Relaxed structures: Cmcm V2B3(010) on P63/mmc WSe2(0001)

8 cells of V2B3(010) on 7 of WSe2(0001), with [001] along [1-100]; the film is strained by −3.7% and −4.4% in the plane and +1.5% along its normal. The learned potential PET-MAD placed the film on the substrate, for up to three pairs of terminations. DFT then relaxed up to 6 Å on each side of the interface, with the rest of the substrate held and the rest of the film rigid, and the same atoms of each slab alone.

The interface (96 B, 56 Se, 64 V and 28 W atoms), relaxed in r2SCAN+rVV10:
244
Lattice="0 5.7146 0 -11.5476 -2.8573 0 0 0 56" pbc="T T F"
Se -9.892 -1.912 6.903
Se -11.541 0.946 6.903
Se -8.242 0.946 6.903
Se -4.942 0.946 6.903
Se -1.643 0.946 6.903
Se -6.592 3.803 6.903
Se -3.293 3.803 6.903
W -11.544 -0.959 8.566
W -8.245 -0.959 8.566
W -4.945 -0.959 8.566
W -9.894 1.898 8.566
W -6.595 1.898 8.566
W -3.296 1.898 8.566
W -1.646 4.755 8.566
Se -9.894 -1.912 10.227
Se -11.544 0.945 10.227
Se -8.245 0.945 10.227
Se -4.945 0.945 10.227
Se -1.646 0.945 10.227
Se -6.595 3.803 10.227
Se -3.296 3.802 10.227
Se -8.248 -0.952 13.543
Se -4.949 -0.952 13.543
Se -9.898 1.905 13.543
Se -6.599 1.905 13.543
Se -3.299 1.905 13.543
Se 0 1.905 13.543
Se -1.65 4.762 13.543
W -9.898 -1.905 15.209
W -8.248 0.952 15.209
W -4.949 0.952 15.209
W -1.65 0.952 15.209
W -6.599 3.81 15.209
W -3.299 3.81 15.209
W 0 3.81 15.209
Se -8.248 -0.952 16.875
Se -4.949 -0.952 16.875
Se -9.898 1.905 16.875
Se -6.599 1.905 16.875
Se -3.299 1.905 16.875
Se 0 1.905 16.875
Se -1.65 4.762 16.875
Se -9.898 -1.905 20.084
Se -8.248 0.952 20.084
Se -4.949 0.952 20.084
Se -1.65 0.952 20.084
Se -6.599 3.81 20.084
Se -3.299 3.81 20.084
Se 0 3.81 20.084
W -8.248 -0.952 21.75
W -4.949 -0.952 21.75
W -9.898 1.905 21.75
W -6.599 1.905 21.75
W -3.299 1.905 21.75
W 0 1.905 21.75
W -1.65 4.762 21.75
Se -9.898 -1.905 23.417
Se -8.248 0.952 23.417
Se -4.949 0.952 23.417
Se -1.65 0.952 23.417
Se -6.599 3.81 23.417
Se -3.299 3.81 23.417
Se 0 3.81 23.417
Se -9.895 0.005 26.598
Se -6.59 -0.015 26.597
Se -3.287 -0.023 26.62
Se -11.542 2.834 26.622
Se -8.24 2.84 26.6
Se -4.933 2.861 26.598
Se -1.64 2.873 26.606
W -11.544 -0.959 28.247
W -8.254 -0.964 28.246
W -6.573 1.891 28.247
W -3.283 1.897 28.246
W -4.956 -0.962 28.271
W -9.875 1.894 28.275
W -1.643 4.752 28.295
Se -9.906 -0.018 29.944
Se -4.922 2.842 29.943
Se -1.641 2.827 29.949
Se -11.517 -2.814 29.983
Se -6.631 0.009 29.951
Se -3.319 0.042 29.981
Se -8.198 2.869 29.953
V -1.615 0.039 32.337
V -10.291 2.901 32.348
V -10.26 0.032 32.381
V -7.365 0.042 32.365
V -4.488 0.044 32.351
V -7.415 2.901 32.363
V -4.521 2.891 32.379
V -1.617 2.884 32.388
B -8.832 -1.388 33.039
B -5.944 -1.389 33.035
B -8.836 1.468 33.034
B -5.948 1.469 33.038
B -3.059 1.466 33.037
B -0.172 1.466 33.038
B -3.059 4.321 33.031
B -0.173 4.321 33.031
B -8.833 0.04 33.967
B -5.947 0.039 33.966
B -3.06 0.035 33.958
B -0.173 0.035 33.958
B -8.833 2.896 33.965
B -5.947 2.897 33.967
B -3.061 2.895 33.965
B -0.172 2.895 33.965
V -10.277 1.468 34.85
V -1.616 1.463 34.848
V -1.616 4.324 34.848
V -10.278 -1.393 34.85
V -7.391 -1.391 34.853
V -7.39 1.467 34.852
V -4.502 1.464 34.85
V -4.503 4.325 34.851
B -8.836 0.038 35.719
B -5.948 0.038 35.718
B -3.06 0.037 35.714
B -0.173 0.037 35.714
B -8.833 2.895 35.717
B -5.944 2.895 35.718
B -3.057 2.894 35.718
B -0.174 2.895 35.718
B -8.834 -1.392 36.606
B -5.946 -1.391 36.606
B -8.834 1.467 36.606
B -5.946 1.466 36.606
B -3.059 1.465 36.605
B -0.173 1.464 36.605
B -3.059 4.324 36.605
B -0.173 4.324 36.605
V -10.277 0.037 37.476
V -7.39 0.037 37.476
V -4.503 0.037 37.476
V -1.616 0.037 37.476
V -10.277 2.894 37.476
V -7.39 2.894 37.476
V -4.503 2.894 37.476
V -1.616 2.894 37.476
B -8.834 -1.392 38.348
B -5.947 -1.392 38.348
B -8.834 1.465 38.348
B -5.947 1.465 38.348
B -3.06 1.465 38.348
B -0.173 1.465 38.348
B -3.06 4.322 38.348
B -0.173 4.322 38.348
B -8.835 0.036 39.295
B -5.948 0.036 39.295
B -3.061 0.036 39.295
B -0.174 0.036 39.295
B -8.835 2.893 39.295
B -5.948 2.893 39.295
B -3.061 2.893 39.295
B -0.174 2.893 39.295
V -10.277 -1.393 39.993
V -7.39 -1.393 39.993
V -10.277 1.465 39.993
V -7.39 1.465 39.993
V -4.503 1.465 39.993
V -1.617 1.465 39.993
V -4.503 4.322 39.993
V -1.617 4.322 39.993
V -8.835 0.036 41.638
V -5.948 0.036 41.638
V -3.061 0.036 41.638
V -0.174 0.036 41.638
V -8.835 2.893 41.638
V -5.948 2.893 41.638
V -3.061 2.893 41.638
V -0.174 2.893 41.638
B -10.279 -1.393 42.335
B -7.392 -1.393 42.335
B -10.279 1.465 42.335
B -7.392 1.465 42.335
B -4.505 1.465 42.335
B -1.618 1.465 42.335
B -4.505 4.322 42.335
B -1.618 4.322 42.335
B -10.278 0.036 43.283
B -7.391 0.036 43.283
B -4.504 0.036 43.283
B -1.617 0.036 43.283
B -10.278 2.894 43.283
B -7.391 2.894 43.283
B -4.504 2.894 43.283
B -1.617 2.894 43.283
V -8.834 -1.392 44.156
V -5.947 -1.392 44.156
V -8.834 1.465 44.156
V -5.947 1.465 44.156
V -3.06 1.466 44.156
V -0.173 1.466 44.156
V -3.06 4.323 44.156
V -0.173 4.323 44.156
B -10.277 0.037 45.022
B -7.391 0.037 45.022
B -4.504 0.037 45.022
B -1.617 0.037 45.022
B -10.277 2.894 45.022
B -7.391 2.894 45.022
B -4.504 2.894 45.022
B -1.617 2.894 45.022
B -10.278 -1.392 45.901
B -7.391 -1.392 45.901
B -10.278 1.465 45.901
B -7.391 1.465 45.901
B -4.504 1.465 45.901
B -1.617 1.465 45.901
B -4.504 4.322 45.901
B -1.617 4.322 45.901
V -8.834 0.036 46.733
V -5.947 0.036 46.733
V -3.06 0.036 46.733
V -0.173 0.036 46.733
V -8.834 2.894 46.733
V -5.947 2.894 46.733
V -3.06 2.894 46.733
V -0.173 2.894 46.733
B -10.278 -1.393 47.649
B -7.391 -1.393 47.649
B -10.278 1.464 47.649
B -7.391 1.464 47.649
B -4.504 1.464 47.649
B -1.617 1.464 47.649
B -4.504 4.322 47.649
B -1.617 4.322 47.649
B -10.28 0.034 48.622
B -7.393 0.034 48.622
B -4.506 0.034 48.622
B -1.619 0.034 48.622
B -10.28 2.891 48.622
B -7.393 2.891 48.622
B -4.506 2.891 48.622
B -1.619 2.891 48.622
V -8.836 -1.393 49.188
V -5.95 -1.393 49.188
V -8.836 1.465 49.188
V -5.95 1.465 49.188
V -3.063 1.465 49.188
V -0.176 1.465 49.188
V -3.063 4.322 49.188
V -0.176 4.322 49.188

The strained slab of Cmcm V2B3(010) alone (96 B and 64 V atoms), relaxed in r2SCAN+rVV10:
160
Lattice="0 5.7146 0 -11.5476 -2.8573 0 0 0 30.24" pbc="T T F"
V -10.277 0.034 6.69
V -7.39 0.034 6.69
V -4.503 0.034 6.69
V -1.616 0.034 6.69
V -10.277 2.891 6.69
V -7.39 2.891 6.69
V -4.503 2.891 6.69
V -1.616 2.891 6.69
B -8.833 -1.395 7.303
B -5.946 -1.395 7.303
B -8.833 1.462 7.303
B -5.946 1.462 7.303
B -3.059 1.462 7.303
B -0.172 1.462 7.303
B -3.059 4.319 7.303
B -0.172 4.319 7.303
B -8.833 0.033 8.256
B -5.946 0.033 8.256
B -3.059 0.033 8.256
B -0.172 0.033 8.256
B -8.833 2.891 8.256
B -5.946 2.891 8.256
B -3.059 2.891 8.256
B -0.172 2.891 8.256
V -10.276 -1.395 9.157
V -7.389 -1.395 9.157
V -10.276 1.462 9.157
V -7.389 1.462 9.157
V -4.502 1.462 9.157
V -1.615 1.462 9.157
V -4.502 4.319 9.157
V -1.615 4.319 9.157
B -8.833 0.033 10.015
B -5.946 0.033 10.015
B -3.059 0.033 10.015
B -0.172 0.033 10.015
B -8.833 2.891 10.015
B -5.946 2.891 10.015
B -3.059 2.891 10.015
B -0.172 2.891 10.015
B -8.833 -1.395 10.905
B -5.946 -1.395 10.905
B -8.833 1.462 10.905
B -5.946 1.462 10.905
B -3.059 1.462 10.905
B -0.172 1.462 10.905
B -3.059 4.319 10.905
B -0.172 4.319 10.905
V -10.276 0.034 11.777
V -7.389 0.034 11.777
V -4.502 0.034 11.777
V -1.615 0.034 11.777
V -10.276 2.891 11.777
V -7.389 2.891 11.777
V -4.502 2.891 11.777
V -1.615 2.891 11.777
B -8.833 -1.396 12.649
B -5.946 -1.396 12.649
B -8.833 1.462 12.649
B -5.946 1.462 12.649
B -3.059 1.462 12.649
B -0.172 1.462 12.649
B -3.059 4.319 12.649
B -0.172 4.319 12.649
B -8.834 0.032 13.597
B -5.947 0.032 13.597
B -3.06 0.032 13.597
B -0.173 0.032 13.597
B -8.834 2.89 13.597
B -5.947 2.89 13.597
B -3.06 2.89 13.597
B -0.173 2.89 13.597
V -10.277 -1.396 14.295
V -7.39 -1.396 14.295
V -10.277 1.461 14.295
V -7.39 1.461 14.295
V -4.503 1.461 14.295
V -1.616 1.461 14.295
V -4.503 4.319 14.295
V -1.616 4.319 14.295
V -8.834 0.033 15.94
V -5.947 0.033 15.94
V -3.06 0.033 15.94
V -0.173 0.033 15.94
V -8.834 2.89 15.94
V -5.947 2.89 15.94
V -3.06 2.89 15.94
V -0.173 2.89 15.94
B -10.278 -1.396 16.636
B -7.391 -1.396 16.636
B -10.278 1.461 16.636
B -7.391 1.461 16.636
B -4.504 1.461 16.636
B -1.617 1.461 16.636
B -4.504 4.319 16.636
B -1.617 4.319 16.636
B -10.277 0.033 17.584
B -7.39 0.033 17.584
B -4.503 0.033 17.584
B -1.616 0.033 17.584
B -10.277 2.89 17.584
B -7.39 2.89 17.584
B -4.503 2.89 17.584
B -1.616 2.89 17.584
V -8.834 -1.395 18.457
V -5.947 -1.395 18.457
V -8.834 1.462 18.457
V -5.947 1.462 18.457
V -3.06 1.462 18.457
V -0.173 1.462 18.457
V -3.06 4.319 18.457
V -0.173 4.319 18.457
B -10.277 0.034 19.323
B -7.39 0.034 19.323
B -4.503 0.033 19.323
B -1.616 0.033 19.323
B -10.277 2.891 19.323
B -7.39 2.891 19.323
B -4.503 2.891 19.323
B -1.616 2.891 19.323
B -10.277 -1.396 20.203
B -7.39 -1.396 20.203
B -10.277 1.461 20.203
B -7.39 1.462 20.203
B -4.503 1.461 20.203
B -1.616 1.462 20.203
B -4.503 4.319 20.203
B -1.616 4.319 20.203
V -8.833 0.033 21.034
V -5.946 0.033 21.034
V -3.059 0.033 21.034
V -0.172 0.033 21.034
V -8.833 2.89 21.034
V -5.946 2.89 21.034
V -3.059 2.89 21.034
V -0.172 2.89 21.034
B -10.277 -1.396 21.951
B -7.391 -1.396 21.951
B -10.277 1.461 21.951
B -7.391 1.461 21.951
B -4.504 1.461 21.951
B -1.617 1.461 21.951
B -4.504 4.318 21.951
B -1.617 4.318 21.951
B -10.279 0.031 22.923
B -7.393 0.031 22.923
B -4.506 0.031 22.923
B -1.619 0.031 22.923
B -10.279 2.888 22.923
B -7.393 2.888 22.923
B -4.506 2.888 22.923
B -1.619 2.888 22.923
V -8.836 -1.396 23.489
V -5.949 -1.396 23.489
V -8.836 1.461 23.489
V -5.949 1.461 23.489
V -3.062 1.461 23.489
V -0.175 1.461 23.489
V -3.062 4.319 23.489
V -0.175 4.319 23.489
